Relaxed structures from a DFT study of B on Ge's site next to Si on Ge's site in Ge (Fd-3m); at the measured lattice

They can include metastable forms, forms that only their symmetry keeps from distorting, and reference structures, such as a clean host or a free molecule. Many lattices were held, and may come from another functional. Learned potentials proposed many of the starting structures, and made any amorphous part.

A supercell with the defect (1 B, 214 Ge and 1 Si atoms, charge -1), relaxed in r2SCAN:
216
Lattice="-16.9712 0.0001 0 -0.0001 16.9732 0 0 0 -16.9735" pbc="T T T"
Ge -16.272 0.699 -16.272
Ge -10.608 0.706 -16.269
Ge -4.949 0.702 -16.271
Ge -13.437 3.536 -16.27
Ge -7.773 3.541 -16.273
Ge -2.123 3.539 -16.271
Ge -16.267 6.367 -16.268
Ge -10.602 6.371 -16.272
Ge -4.939 6.403 -16.304
Ge -13.441 9.195 -16.271
Ge -7.741 9.205 -16.304
Ge -2.121 9.198 -16.29
Ge -16.314 12.011 -16.314
Ge -10.604 12.021 -16.271
Ge -4.946 12.023 -16.29
Ge -13.443 14.844 -16.272
Ge -7.777 14.848 -16.268
Ge -2.134 14.801 -16.315
Ge -12.021 2.122 -14.854
Ge -6.359 2.124 -14.856
Ge -0.711 2.12 -14.856
Ge -14.851 4.953 -14.855
Ge -9.189 4.954 -14.856
Ge -3.537 4.973 -14.875
Ge -12.02 7.784 -14.856
Ge -6.358 7.786 -14.865
Ge -0.711 7.79 -14.864
Ge -14.878 10.612 -14.88
Ge -9.17 10.607 -14.874
Ge -3.535 10.609 -14.869
Ge -12.023 13.433 -14.856
Ge -6.353 13.433 -14.864
Ge -0.713 13.431 -14.866
Ge -3.532 16.238 -14.881
Ge -14.853 16.263 -14.855
Ge -9.19 16.265 -14.855
Ge -2.127 0.692 -13.45
Ge -13.438 0.704 -13.438
Ge -7.776 0.707 -13.437
Ge -16.269 3.535 -13.438
Ge -10.606 3.537 -13.439
Ge -4.945 3.546 -13.447
Ge -13.436 6.367 -13.437
Ge -7.773 6.371 -13.442
Ge -2.123 6.372 -13.444
Ge -16.27 9.195 -13.441
Ge -10.597 9.198 -13.447
Ge -4.947 9.197 -13.444
Ge -13.451 12.017 -13.45
Ge -7.771 12.021 -13.444
Ge -2.127 12.017 -13.444
Ge -16.272 14.844 -13.443
Ge -10.608 14.847 -13.438
Ge -4.949 14.846 -13.441
Ge -14.852 2.122 -12.023
Ge -9.19 2.123 -12.023
Ge -3.535 2.12 -12.025
Ge -12.02 4.953 -12.023
Ge -6.359 4.955 -12.024
Ge -0.711 4.955 -12.024
Ge -14.853 7.784 -12.023
Ge -9.188 7.784 -12.024
Ge -3.535 7.785 -12.024
Ge -12.022 10.609 -12.025
Ge -6.358 10.609 -12.024
Ge -0.712 10.609 -12.024
Ge -14.855 13.433 -12.025
Ge -9.188 13.433 -12.024
Ge -3.535 13.433 -12.024
Ge -12.022 16.264 -12.023
Ge -6.36 16.263 -12.023
Ge -0.712 16.261 -12.025
Ge -16.269 0.704 -10.607
Ge -10.607 0.705 -10.606
Ge -4.947 0.696 -10.597
Ge -13.438 3.536 -10.606
Ge -7.776 3.536 -10.607
Ge -2.127 3.545 -10.597
Ge -16.271 6.369 -10.603
Ge -10.607 6.368 -10.607
Ge -4.949 6.37 -10.603
Ge -13.447 9.197 -10.597
Ge -7.774 9.195 -10.603
Ge -2.126 9.197 -10.601
Ge -16.271 12.02 -10.603
Ge -10.598 12.018 -10.596
Ge -4.947 12.018 -10.601
Ge -13.438 14.846 -10.607
Ge -7.775 14.845 -10.603
Ge -2.124 14.844 -10.603
Ge -12.021 2.122 -9.192
Ge -6.36 2.122 -9.191
Ge -0.712 2.12 -9.189
Ge -14.852 4.953 -9.192
Ge -9.19 4.953 -9.192
Ge -3.532 4.975 -9.17
Ge -12.021 7.784 -9.191
Ge -6.357 7.787 -9.186
Ge -0.712 7.785 -9.183
Ge -14.871 10.606 -9.173
Ge -9.168 10.612 -9.17
Ge -3.535 10.609 -9.177
Ge -12.023 13.433 -9.189
Ge -6.359 13.432 -9.183
Ge -0.714 13.431 -9.186
Ge -3.538 16.245 -9.173
Ge -14.853 16.263 -9.191
Ge -9.19 16.264 -9.192
Ge -13.438 0.705 -7.775
Ge -7.774 0.702 -7.773
Ge -2.124 0.697 -7.769
Ge -16.271 3.539 -7.773
Ge -10.607 3.536 -7.776
Ge -4.949 3.54 -7.773
Ge -13.441 6.369 -7.773
Ge -7.777 6.367 -7.776
Ge -10.603 9.195 -7.773
Ge -4.95 9.194 -7.758
Ge -13.445 12.02 -7.769
Ge -2.123 12.021 -7.757
Ge -16.269 14.847 -7.774
Ge -10.604 14.845 -7.773
Ge -2.132 6.407 -7.735
Ge -16.302 9.201 -7.742
Ge -7.736 12.012 -7.735
Ge -4.943 14.814 -7.742
Ge -14.854 2.122 -6.361
Ge -9.189 2.122 -6.361
Ge -3.535 2.122 -6.36
Ge -12.021 4.954 -6.361
Ge -6.357 4.96 -6.359
Ge -0.712 4.962 -6.36
Ge -14.86 7.784 -6.361
Ge -9.183 7.787 -6.359
Ge -12.021 10.609 -6.36
Ge -14.863 13.431 -6.353
Ge -9.181 13.432 -6.36
Ge -12.021 16.262 -6.361
Ge -6.359 16.256 -6.36
Ge -0.714 16.253 -6.353
Ge -3.518 7.853 -6.293
Ge -6.29 10.626 -6.293
Ge -0.768 10.59 -6.302
Ge -3.554 13.376 -6.302
Ge -16.271 0.7 -4.947
Ge -10.598 0.696 -4.945
Ge -4.947 0.7 -4.946
Ge -13.447 3.545 -4.945
Ge -7.773 3.54 -4.948
Ge -2.126 3.542 -4.945
Ge -16.303 6.401 -4.941
Ge -10.603 6.37 -4.948
Ge -4.95 6.386 -4.95
Ge -13.443 9.197 -4.946
Ge -7.758 9.194 -4.95
Ge -16.293 12.021 -4.943
Ge -10.602 12.018 -4.945
Ge -13.443 14.845 -4.947
Ge -7.742 14.813 -4.941
Ge -2.123 14.823 -4.943
Ge -2.294 9.38 -4.759
Ge -4.763 11.85 -4.759
Ge -0.769 7.843 -3.551
Ge -6.301 13.376 -3.552
Ge -12.023 2.12 -3.536
Ge -6.359 2.122 -3.537
Ge -0.712 2.121 -3.536
Ge -14.871 4.972 -3.539
Ge -9.168 4.976 -3.534
Ge -3.534 4.968 -3.536
Ge -12.021 7.785 -3.537
Ge -6.289 7.854 -3.522
Ge -14.867 10.608 -3.537
Ge -9.175 10.61 -3.536
B -3.495 10.649 -3.506
Ge -0.798 13.347 -3.498
Ge -12.022 13.433 -3.536
Ge -14.878 16.238 -3.532
Ge -9.171 16.245 -3.539
Ge -3.536 16.249 -3.537
Ge -4.758 9.386 -2.297
Si -2.302 11.842 -2.297
Ge -13.45 0.693 -2.125
Ge -7.771 0.699 -2.122
Ge -2.127 0.698 -2.125
Ge -16.27 3.539 -2.122
Ge -10.597 3.547 -2.126
Ge -4.946 3.542 -2.125
Ge -13.444 6.372 -2.122
Ge -7.735 6.409 -2.133
Ge -2.121 6.383 -2.119
Ge -16.29 9.198 -2.12
Ge -10.601 9.198 -2.125
Ge -13.445 12.017 -2.125
Ge -7.76 12.023 -2.119
Ge -16.314 14.802 -2.13
Ge -10.605 14.846 -2.122
Ge -4.946 14.826 -2.12
Ge -3.549 7.845 -0.772
Ge -6.299 10.595 -0.771
Ge -0.797 10.642 -0.798
Ge -3.502 13.348 -0.799
Ge -14.854 2.12 -0.712
Ge -9.187 2.122 -0.712
Ge -3.535 2.122 -0.713
Ge -12.021 4.957 -0.712
Ge -6.358 4.964 -0.714
Ge -0.712 4.958 -0.713
Ge -14.861 7.791 -0.713
Ge -9.179 7.786 -0.714
Ge -12.021 10.609 -0.713
Ge -14.863 13.431 -0.713
Ge -9.185 13.433 -0.713
Ge -12.023 16.262 -0.712
Ge -6.353 16.255 -0.713
Ge -0.713 16.253 -0.713
